Relaxed structures: NiAs on CdSe(0001)

The contact is strained to fit the semiconductor's face, in one or more orientations, and the learned potential PET-MAD chose the terminations. DFT then relaxed each cell, with the semiconductor's middle held.

A periodic cell with two interfaces (As21Cd21Ni22Se24), relaxed in r2SCAN:
88
Lattice="0 7.5277 0 -6.5192 -3.7639 0 -1.1094 -2.7136 39.4048" pbc="T T T"
Se -6.519 -1.255 1.332
Se -2.173 -1.255 1.332
Se -4.346 2.509 1.332
Cd -6.519 -3.764 2.212
Cd -4.346 0 2.212
Cd -2.173 3.764 2.212
Se -6.519 -3.764 4.877
Se -4.346 0 4.877
Se -2.173 3.764 4.877
Cd -6.519 -1.255 5.757
Cd -2.173 -1.255 5.757
Cd -4.346 2.509 5.757
Se -6.515 -1.218 8.427
Se -2.112 -1.22 8.408
Se -4.409 2.549 8.411
Cd -4.312 0.034 9.237
Cd -2.196 3.791 9.241
Cd -6.521 -3.725 9.522
Se -3.369 -0.164 11.834
Se -6.543 1.691 11.797
Se -3.167 3.586 11.822
As -6.556 -2.212 11.912
Ni -5.529 -0.251 12.88
Ni -2.199 1.676 12.906
Ni -5.371 3.502 12.913
Ni -2.178 5.498 12.89
As -4.398 -2.101 14.098
As -1.062 -0.176 14.073
As -1.121 3.541 14.117
As -4.368 1.651 14.213
Ni -5.437 -0.238 15.332
Ni -2.215 5.372 15.339
Ni -5.489 -3.975 15.358
Ni -2.199 1.65 15.358
As -6.548 -2.093 16.549
As -3.27 -0.231 16.567
As -6.549 1.661 16.567
As -3.305 3.531 16.566
Ni -5.466 -0.244 17.727
Ni -5.469 -4.005 17.767
Ni -2.207 -2.121 17.752
Ni -2.226 1.646 17.767
As -4.365 -2.1 18.934
As -1.111 -0.205 18.944
As -1.119 3.557 18.933
As -4.373 1.669 18.975
Ni -5.437 -0.183 20.095
Ni -5.446 -3.953 20.193
Ni -2.164 -2.03 20.191
Ni -2.198 1.707 20.193
As -6.53 -2.066 21.395
As -3.233 -0.162 21.423
As -6.541 1.741 21.423
As -3.268 3.591 21.45
Ni -5.432 -0.147 22.42
Ni -5.489 -3.936 22.685
Ni -2.19 -2.067 22.685
Ni -2.157 1.664 22.686
As -4.447 -1.979 23.733
As -1.116 -0.212 23.655
As -0.984 3.529 23.736
As -4.427 1.595 23.752
Ni -3.277 3.577 24.012
Ni -5.452 -0.193 24.761
Se -1.109 -0.195 26.332
Se -3.278 3.571 26.423
Se -5.453 -0.195 27.018
Cd -5.464 -2.824 27.425
Cd -3.172 1.113 27.426
Cd -1.203 4.892 27.427
Se -5.456 -2.736 30.103
Se -3.253 1.07 30.102
Se -1.131 4.839 30.104
Cd -5.455 -0.197 30.952
Cd -1.108 -0.196 31.005
Cd -3.281 3.568 30.999
Se -5.456 -0.204 33.648
Se -1.109 -0.204 33.648
Se -3.283 3.56 33.648
Cd -5.456 -2.714 34.528
Cd -3.283 1.05 34.528
Cd -1.109 4.814 34.528
Se -5.456 -2.714 37.193
Se -3.283 1.05 37.193
Se -1.109 4.814 37.193
Cd -5.456 -0.204 38.073
Cd -1.109 -0.204 38.073
Cd -3.283 3.56 38.073
